Relaxed crystal structures

MnInCl3 (R-3), relaxed in r2SCAN+rVV10:
{"group": "R-3", "cell": {"a": 6.454, "c": 22.898}, "sites": [["Mn", "6c", 0, 0, 0.1666], ["In", "6c", 0, 0, 0.3632], ["Cl", "18f", -0.0006, 0.3596, 0.4373]]}

MnPTe3 (R-3), relaxed in r2SCAN+rVV10:
{"group": "R-3", "cell": {"a": 6.894, "c": 21.132}, "sites": [["Mn", "6c", 0, 0, 0.1683], ["P", "6c", 0, 0, 0.4469], ["Te", "18f", 0.3279, 0.0056, 0.0816]]}

NaOsO3 (R-3), relaxed in r2SCAN+rVV10:
{"group": "R-3", "cell": {"a": 5.289, "c": 15.246}, "sites": [["Os", "6c", 0, 0, 0.1622], ["Na", "6c", 0, 0, 0.3613], ["O", "18f", 0.3245, 0.0429, 0.2358]]}

MnAsTe3 (R-3), relaxed in r2SCAN+rVV10:
{"group": "R-3", "cell": {"a": 6.991, "c": 21.138}, "sites": [["Mn", "6c", 0, 0, 0.1658], ["As", "6c", 0, 0, 0.4416], ["Te", "18f", 0.3359, 0.0265, 0.0809]]}

MnHfTe3 (R-3), relaxed in r2SCAN+rVV10:
{"group": "R-3", "cell": {"a": 7.127, "c": 19.563}, "sites": [["Hf", "6c", 0, 0, 0.1652], ["Mn", "6c", 0, 0, 0.3411], ["Te", "18f", 0.329, 0.0058, 0.2512]]}

MnZrTe3 (R-3), relaxed in r2SCAN+rVV10:
{"group": "R-3", "cell": {"a": 7.118, "c": 19.616}, "sites": [["Zr", "6c", 0, 0, 0.1653], ["Mn", "6c", 0, 0, 0.3392], ["Te", "18f", 0.3295, 0.0019, 0.2521]]}

MnPtO3 (R-3), relaxed in r2SCAN+rVV10:
{"group": "R-3", "cell": {"a": 5.275, "c": 13.939}, "sites": [["Pt", "6c", 0, 0, 0.159], ["Mn", "6c", 0, 0, 0.365], ["O", "18f", 0.3134, 0.0133, 0.2464]]}

MgReO3 (R-3), relaxed in r2SCAN:
{"group": "R-3", "cell": {"a": 4.876, "c": 15.117}, "sites": [["Re", "6c", 0, 0, 0.1602], ["Mg", "6c", 0, 0, 0.3484], ["O", "18f", 0.3162, 0.0002, 0.2496]]}
